Relaxed structures: amorphous In63Sn23Si8W6 oxide

A learned potential made each cell by melting and quenching, and DFT then relaxed it at 0 K.

A cell of the glass, with its volume free (In22O61Si3Sn8W2), relaxed in r2SCAN+rVV10:
96
Lattice="10.8139 0 0 0 10.8139 0 0 0 10.8139" pbc="T T T"
In 3.403 10.318 0.014
In 10.314 10.636 0.05
O 6.07 5.914 0.073
O 10.656 8.503 0.07
O 5.874 2.002 0.154
In 4.168 5.205 0.184
O 8.123 0.062 0.253
In 1.945 2.287 0.404
In 1.648 7.489 0.386
O 1.464 0.248 0.455
O 7.859 8.099 0.585
In 10.04 3.97 0.975
Sn 6.668 9.621 0.974
O 3.781 3.439 1.209
O 8.052 3.353 1.313
O 9.083 5.941 1.543
O 2.927 8.772 1.523
O 1.133 3.659 1.715
O 3.378 0.855 1.77
In 7.048 6.473 1.846
Sn 4.924 2.034 2.099
O 5.896 0.167 2.248
O 3.659 6.057 2.152
O 5.832 8.15 2.238
O 0.74 6.836 2.382
O 10.745 10.341 2.462
In 2.008 10.364 2.805
In 2.531 4.487 2.994
O 9.701 1.973 3.122
Sn 4.062 7.789 3.086
O 6.366 2.35 3.45
In 8.026 3.569 3.384
W 10.12 6.474 3.396
O 8.702 7.662 3.368
Si 9.786 0.356 3.454
O 8.291 10.49 3.451
O 9.96 4.622 3.619
O 6.897 5.306 3.576
O 3.828 2.928 3.817
O 2.838 8.926 4.136
Sn 6.59 0.513 4.248
O 2.754 0.622 4.536
O 1.488 3.067 4.538
O 2.334 5.892 4.632
O 5.752 9.561 4.635
O 10.47 0.478 4.94
Si 2.846 2.182 4.899
O 4.753 7.095 4.905
In 7.718 8.722 4.896
Sn 10.468 2.608 5.002
O 10.608 6.8 5.049
O 8.561 2.927 5.401
In 6.388 5.809 5.55
O 5.644 1.249 5.843
O 4.561 4.747 5.751
In 3.799 9.839 5.785
O 7.921 10.48 6.04
W 3.323 6.159 6.093
O 7.84 7.124 6.119
O 3.125 2.368 6.499
In 5.142 3.068 6.775
O 2.894 7.86 6.825
O 10.332 8.928 6.791
O 10.684 2.087 6.982
O 6.879 4.32 7.039
In 9.748 0.103 7.055
In 9.682 6.861 7.113
O 2.267 10.494 7.135
O 10.21 4.823 7.332
O 2.453 5.164 7.257
O 5.087 9.629 7.439
In 6.563 0.187 7.544
In 8.787 3.309 7.552
O 5.133 6.46 7.81
In 1.725 1.518 8.01
Sn 1.229 8.954 7.954
O 8.278 1.192 8.378
O 5.652 1.827 8.387
O 0.491 7.17 8.499
In 4.489 8.152 8.721
In 1.024 5.062 8.786
O 0.233 10.648 8.791
In 6.655 5.366 8.932
O 8.341 6.726 8.883
O 1.502 3.088 9.328
O 4.712 3.914 9.338
O 8.009 3.749 9.456
O 2.631 8.818 9.516
Si 4.873 2.34 9.69
O 3.519 1.427 9.798
O 2.584 6.057 10.1
O 5.293 9.518 10.325
Sn 8.01 2.045 10.517
O 10.685 5.485 10.485
Sn 9.363 7.026 10.549
O 10.029 2.002 10.792

A cell of the glass, with its volume free (In22O61Si3Sn8W2), relaxed in r2SCAN+rVV10:
96
Lattice="10.9635 0 0 0 10.9635 0 0 0 10.9635" pbc="T T T"
O 0.417 0.251 0.036
O 5.844 3.578 0.056
O 1.502 5.814 0.164
O 7.959 9.455 0.152
O 7.263 1.015 0.415
In 1.093 3.815 0.657
Sn 8.444 7.65 0.836
O 3.102 7.798 0.79
In 4.002 2.139 1.128
In 0.934 7.74 1.076
O 8.258 3.534 1.286
O 5.606 8.74 1.387
O 4.689 0.253 1.502
Sn 3.199 5.848 1.47
O 10.713 2.275 1.551
O 7.309 6.247 1.64
Sn 6.686 10.415 1.592
W 0.63 0.407 1.799
Sn 6.295 4.528 1.845
O 10.078 7.819 1.937
In 3.691 9.458 1.85
O 2.816 3.876 2.003
O 1.582 9.77 1.999
Si 9.62 3.304 2.227
O 10.407 4.742 2.154
O 2.106 1.367 2.366
O 4.88 5.802 2.545
O 5.417 2.843 2.564
O 1.722 6.535 2.736
O 7.775 8.748 2.683
O 10.184 10.781 2.719
In 6.083 7.489 3.041
O 6.929 0.224 3.447
O 9.079 2.617 3.585
O 4.349 8.615 3.719
O 7.113 4.425 3.753
In 9.521 9.017 3.771
In 6.968 2.265 3.869
Sn 0.272 5.687 3.851
In 2.683 2.867 3.964
O 0.8 3.676 4.164
O 10.757 7.632 4.636
O 9.456 5.174 4.792
Si 7.87 5.324 4.878
O 7.094 6.796 4.891
O 3.121 1.204 5.223
O 0.215 0.759 5.324
O 3.949 3.863 5.266
Si 3.994 8.451 5.289
In 10.375 2.766 5.394
O 1.455 5.912 5.452
In 6.802 10.644 5.504
O 8.636 9.678 5.564
O 6.167 1.738 5.71
O 4.38 6.924 5.726
O 2.478 8.835 5.669
O 5.073 9.444 6.066
O 8.714 1.731 6.2
In 1.886 10.848 6.229
O 7.323 4.8 6.363
Sn 0.759 7.481 6.48
In 4.301 2.22 6.626
In 3.017 5.193 6.579
In 9.813 0.009 6.74
Sn 6.028 6.398 6.794
O 0.434 9.347 7.121
O 10.745 3.667 7.257
In 7.414 2.808 7.402
O 10.027 6.707 7.419
O 6.65 10.593 7.628
O 3.641 0.109 7.75
O 2.861 3.397 7.816
O 4.768 5.347 7.836
O 1.915 6.509 7.876
O 6.744 7.856 7.866
O 0.783 0.736 8.043
W 4.921 9.862 8.144
O 5.549 2.536 8.329
In 8.725 7.984 8.328
O 4.024 8.346 8.436
In 1.096 2.68 8.605
O 9.319 9.958 8.622
In 9.894 5.023 8.689
O 8.379 1.669 9.018
O 7.956 4.256 9.038
In 0.436 10.045 9.221
In 4.357 3.927 9.388
In 2.795 7.063 9.645
In 7.594 10.812 9.564
O 5.432 10.271 9.798
O 10.83 3.658 9.979
O 9.092 6.883 10.073
O 1.114 8.387 10.055
O 2.763 2.732 10.495
Sn 7.662 2.83 10.457
O 4.081 5.617 10.579

A cell of the glass, with its volume free (In22O61Si3Sn8W2), relaxed in r2SCAN+rVV10:
96
Lattice="10.8751 0 0 0 10.8751 0 0 0 10.8751" pbc="T T T"
O 5.061 8.596 0.18
In 1.825 10.461 0.174
O 0.562 1.443 0.477
O 1.556 8.088 0.492
In 9.157 1.936 0.746
O 7.864 0.265 0.836
In 4.023 4.609 0.859
O 5.173 1.039 1.013
O 6.206 5.832 0.999
W 10.681 7.89 1.009
In 8.111 5.149 1.324
O 3.77 6.693 1.252
O 9.851 6.354 1.532
W 5.88 7.62 1.541
O 2.389 3.231 1.63
O 7.514 8.337 1.553
O 10.169 9.516 1.556
Si 6.625 0.965 1.679
Si 0.97 2.456 1.725
O 7.252 2.46 1.939
O 10.484 3.357 1.871
O 2.559 10.034 1.99
O 4.71 4.002 2.745
In 2.869 7.985 2.727
In 8.454 9.916 2.734
O 4.993 8.445 2.824
O 0.741 7.763 2.997
O 6.469 10.831 2.958
O 1.13 1.698 3.18
O 8.472 4.653 3.269
O 9.115 0.906 3.41
O 6.49 6.599 3.437
In 3.012 3.06 3.689
In 1.88 10.709 3.788
In 10.48 4.378 3.885
O 3.277 6.232 3.861
In 7.862 2.683 3.96
Sn 5.106 5.401 4.182
O 8.751 8.522 4.347
In 5.11 0.028 4.535
O 3.414 9.439 4.463
O 1.508 4.284 4.566
O 3.241 1.226 4.787
O 6.158 1.883 4.797
In 8.014 6.234 4.827
O 0.258 10.02 4.83
Sn 10.781 8.019 4.873
O 10.085 6.14 5.015
O 9.542 3.012 5.187
In 10.152 1.019 5.273
O 6.674 4.539 5.267
O 4.012 3.987 5.35
Sn 2.526 5.668 5.669
O 1.653 7.522 5.908
O 5.8 9.614 5.978
O 4.494 6.513 6.105
In 7.834 9.222 6.156
Sn 5.679 3.068 6.326
In 3.954 8.557 6.293
O 8.441 0.375 6.395
O 0.788 1.167 6.733
O 7.438 7.141 6.67
Sn 2.84 1.107 6.852
O 10.012 8.48 6.938
O 4.786 1.442 7.087
O 2.71 10.031 7.159
O 2.231 4.924 7.462
O 7.458 2.774 7.653
O 5.211 4.269 7.797
In 0.988 9.032 7.781
In 5.699 6.334 7.963
Sn 7.675 0.807 8.218
O 2.483 2.293 8.426
O 4.421 8.12 8.373
O 7.725 9.674 8.381
O 9.451 5.604 8.452
In 8.756 7.565 8.487
In 0.494 1.537 8.849
O 10.81 3.485 8.767
Sn 8.86 3.715 8.775
Sn 3.478 4.012 8.843
In 0.699 5.454 8.836
O 1.574 7.348 8.813
In 5.926 9.211 9.318
O 0.678 10.41 9.338
O 6.003 0.598 9.44
O 9.147 1.559 9.363
O 6.945 7.257 9.396
O 4.506 5.609 9.713
O 3.493 0.258 10.035
In 3.233 7.216 10.092
O 2.163 4.815 10.231
O 9.992 7.896 10.224
Si 4.716 1.241 10.333
O 4.492 2.869 10.261
O 8.43 3.775 10.706

A cell of the glass, with its volume free (In24O66Si3Sn9W2), relaxed in r2SCAN+rVV10:
104
Lattice="11.0312 0 0 0 11.0312 0 0 0 11.0312" pbc="T T T"
O 0.856 0.828 0.072
In 9.828 9.443 0.081
W 5.264 0.618 0.418
O 5.472 7.837 0.453
Si 7.014 7.997 0.703
O 7.253 0.645 0.851
O 5.114 2.256 1.087
O 7.721 6.524 1.099
O 2.024 9.291 1.189
O 9.67 0.124 1.377
O 7.915 3.807 1.423
O 4.937 5.124 1.355
In 0.959 7.387 1.436
O 10.385 5.793 1.637
O 5.04 10.396 1.67
O 1.508 3.032 1.787
In 3.589 3.556 1.917
Sn 0.537 1.161 2.007
O 10.325 8.544 1.99
O 7.498 8.826 2.038
Sn 6.621 5.06 2.273
Sn 7.964 10.694 2.511
O 10.163 2.518 2.613
O 2.43 0.542 2.683
O 1.75 5.966 2.721
In 3.336 9.489 2.793
In 9.017 6.932 2.891
In 0.117 4.376 2.99
In 8.271 2.708 3.488
O 3.912 7.472 3.497
O 7.006 0.975 3.614
O 0.094 0.313 3.724
O 3.932 2.37 3.718
O 6.938 6.516 3.738
O 3.81 4.871 3.756
Si 2.896 6.194 3.847
O 9.039 4.899 3.924
O 1.632 8.703 3.917
O 6.5 3.865 3.967
Sn 10.811 9.415 4.024
Si 3.174 0.999 4.074
O 8.893 10.054 4.177
O 4.164 10.749 4.346
O 9.919 7.653 4.603
O 0.796 3.713 4.816
In 5.35 7.458 5.078
In 0.031 1.783 5.188
O 6.513 9.134 5.153
In 6.042 0.141 5.334
In 4.576 3.662 5.324
Sn 7.559 5.137 5.316
O 2.253 6.294 5.346
O 2.161 1.148 5.355
O 9.047 2.218 5.365
In 8.426 8.67 5.783
O 5.542 5.569 6.039
O 0.192 9.712 6.046
In 1.704 8.205 6.08
O 5.239 1.865 6.204
O 3.943 8.529 6.245
O 7.931 6.715 6.513
In 1.105 4.88 6.552
O 3.025 3.673 6.806
O 7.371 3.878 6.864
O 7.231 0.102 7.187
O 10.168 4.604 7.231
O 10.95 1.47 7.287
O 0.261 7.06 7.292
In 2.418 1.32 7.391
In 9.203 2.815 7.403
O 4.149 10.85 7.632
O 8.976 8.955 7.791
In 9.382 6.419 8.029
In 10.676 10.445 7.956
In 6.231 1.798 8.057
O 2.501 8.058 8.052
W 4.171 9.118 8.053
In 6.3 5.189 8.198
O 5.929 8.658 8.253
O 1.642 10.749 8.499
O 1.647 5.145 8.63
Sn 3.411 4.152 8.822
Sn 7.477 9.949 8.813
O 5.273 3.419 8.855
O 4.481 5.957 8.947
O 8.026 2.333 9.036
O 2.386 2.426 9.073
Sn 1.127 7.046 9.164
O 7.918 5.633 9.357
O 9.222 10.871 9.59
O 6.071 0.231 9.712
O 3.711 9.181 9.826
O 0.447 9.005 9.946
O 10.355 6.565 9.964
Sn 2.062 10.283 10.432
O 7.868 8.72 10.512
In 1.219 3.045 10.634
O 10.196 3.244 10.65
O 3.594 0.569 10.76
In 8.821 1.642 10.817
O 3.008 4.229 10.9
In 4.128 6.39 10.947
O 2.143 6.887 10.882
In 9.146 5.07 11.001

A cell of the glass, with its volume free (In22O62Si2Sn8W3), relaxed in r2SCAN+rVV10:
97
Lattice="10.8728 0 0 0 10.8728 0 0 0 10.8728" pbc="T T T"
Sn 10.777 1.584 0.008
In 6.557 7.286 0.046
O 4.357 0.517 0.115
O 4.13 6.002 0.07
O 1.43 0.381 0.434
In 8.006 3.005 0.394
Sn 4.888 4.271 0.605
O 1.346 5.849 0.58
In 8.362 10.313 0.622
In 0.888 9.308 0.759
O 0.937 3.108 0.969
O 6.579 5.43 1.074
In 2.883 1.646 1.234
In 2.971 7.01 1.465
O 4.868 8.177 1.546
O 9.457 1.375 1.551
O 9.914 9.185 1.601
O 9.123 4.369 1.823
O 7.449 8.135 1.942
O 6.838 10.592 2.109
O 4.372 3.011 2.221
In 0.372 4.886 2.172
O 7.159 2.887 2.353
O 2.031 8.639 2.38
W 5.979 9.035 2.712
Sn 7.442 4.986 2.902
O 2.69 5.454 2.967
O 2.195 0.713 3.083
In 5.799 1.43 3.106
O 4.692 10.449 3.229
Sn 9.105 2.361 3.336
In 9.409 8.12 3.33
O 5.568 5.432 3.52
O 0.061 6.55 3.517
O 10.793 3.544 3.763
Sn 2.816 9.755 3.891
Sn 4.048 4.169 3.98
O 8.329 6.434 3.97
O 7.623 1.06 4.191
O 6.415 8.465 4.327
O 3.814 7.969 4.36
O 10.102 1.036 4.537
In 1.101 1.832 4.476
O 8.246 3.798 4.564
In 2.006 6.796 4.619
O 5.253 2.641 4.751
O 2.492 3.245 4.789
O 9.024 9.501 4.908
In 9.823 5.274 5.037
O 1.274 8.796 5.018
In 5.441 6.813 5.241
O 3.73 5.464 5.596
W 8.297 0.138 5.676
O 3.011 10.681 5.658
O 0.864 5.627 6.001
O 6.555 5.211 6.079
O 6.641 10.535 6.133
In 6.794 3.065 6.161
O 8.489 1.731 6.632
In 2.353 4.194 6.659
In 4.261 0.742 6.936
O 0.283 2.942 6.925
O 9.251 5.764 7.042
O 6.635 7.5 7.047
In 1.84 9.348 6.952
O 2.567 2.04 7.177
O 0.31 0.364 7.596
O 5.465 2.237 7.577
O 2.291 7.403 7.565
O 8.749 10.156 7.612
Si 1.104 1.802 7.788
In 0.246 6.644 7.821
W 7.02 5.767 7.887
O 7.587 3.961 8.028
In 9.628 3.782 8.094
O 0.03 8.741 8.176
In 6.882 9.205 8.201
Si 10.164 10.168 8.394
O 2.805 10.477 8.381
O 5.369 10.571 8.544
O 2.663 4.848 8.583
O 5.398 5.531 8.552
In 3.63 6.665 8.949
O 0.043 5.075 9.156
O 1.122 2.271 9.337
O 7.84 6.432 9.365
In 5.815 1.514 9.527
O 5.035 8.146 9.475
O 9.537 2.819 9.932
Sn 3.891 9.791 9.877
O 10.108 10.617 9.967
Sn 1.607 4.252 10.181
O 7.515 8.977 10.157
O 6.164 3.36 10.356
O 7.514 1.053 10.532
O 2.494 8.448 10.561
O 3.32 3.252 10.723

A cell of the glass, with its volume free (In22O61Si3Sn8W2), relaxed in r2SCAN+rVV10:
96
Lattice="10.7463 0 0 0 10.7463 0 0 0 10.7463" pbc="T T T"
O 5.799 0.183 0.24
In 2.585 2.533 0.292
O 0.938 4.212 0.312
O 9.214 4.428 0.45
O 9.053 7.053 0.537
O 2.79 8.075 0.498
In 4.236 9.581 0.643
In 7.687 10.289 0.844
O 4.564 3.255 0.893
O 9.883 2.218 1.09
O 6.71 5.534 1.059
O 0.65 6.669 1.395
O 0.867 9.944 1.368
Si 10.655 3.611 1.477
O 7.326 1.929 1.583
O 6.584 8.539 1.683
O 3.493 0.716 1.814
Sn 5.344 1.574 1.763
Sn 8.471 5.668 2.092
In 10.283 8.38 2.057
Sn 2.483 6.876 2.193
O 1.232 2.805 2.291
O 9.038 10.133 2.344
In 10.652 0.816 2.376
In 5.42 4.609 2.475
O 4.249 6.223 2.612
O 4.227 8.912 2.718
O 10.018 4.425 2.773
Si 5.826 8.993 3.057
O 6.113 10.665 3.125
O 8.953 7.238 3.238
O 5.161 2.72 3.409
O 1.487 8.297 3.381
In 2.698 10.204 3.399
O 7.349 4.745 3.535
O 1.827 5.714 3.838
O 1.1 0.529 4.052
O 9.47 1.629 4.085
In 7.856 0.371 4.166
In 1.515 3.673 4.189
O 6.308 8.384 4.476
In 8.626 3.489 4.573
O 9.019 9.707 5.036
O 3.71 0.083 5.109
Sn 1.406 7.204 5.15
In 8.369 7.736 5.211
In 4.804 1.886 5.25
O 7.088 2 5.442
O 3.057 3.14 5.425
O 10.562 3.757 5.376
O 3.232 8.128 5.513
In 10.668 0.123 5.674
O 10.138 6.764 5.752
O 0.944 9.033 6.207
In 5.117 7.799 6.258
O 6.829 6.657 6.396
O 8.403 4.632 6.698
Sn 2.864 9.857 6.739
O 1.506 6.126 6.844
Sn 10.489 5.005 6.942
O 1.679 0.763 7.196
O 4.764 1.735 7.332
O 5.944 4.167 7.313
O 4.767 9.544 7.348
O 9.618 0.528 7.432
In 2.725 2.682 7.411
Si 7.062 5.363 7.376
O 8.549 8.634 7.352
In 7.172 2.367 7.534
O 0.832 3.584 7.895
O 4.119 6.683 7.876
In 0.501 7.786 7.947
O 7.141 0.234 8.005
O 2.363 8.782 8.537
W 8.64 9.942 8.525
In 10.676 1.888 8.613
O 9.947 6.164 8.57
O 8.899 2.966 8.744
In 5.178 0.286 8.806
O 6.906 5.743 8.968
O 3.361 3.26 9.244
O 10.41 9.325 9.167
In 5.202 4.151 9.504
O 1.625 6.557 9.518
W 3.444 7.09 9.474
O 6.458 2.516 9.61
O 3.426 0.13 9.898
O 4.996 8.16 9.947
O 7.686 9.012 9.852
O 8.803 0.578 10.09
In 1.466 10.078 10.097
O 1.071 1.376 10.2
O 4.048 5.689 10.404
Sn 10.635 5.866 10.428
In 6.887 7.186 10.52
Sn 8.244 2.541 10.613
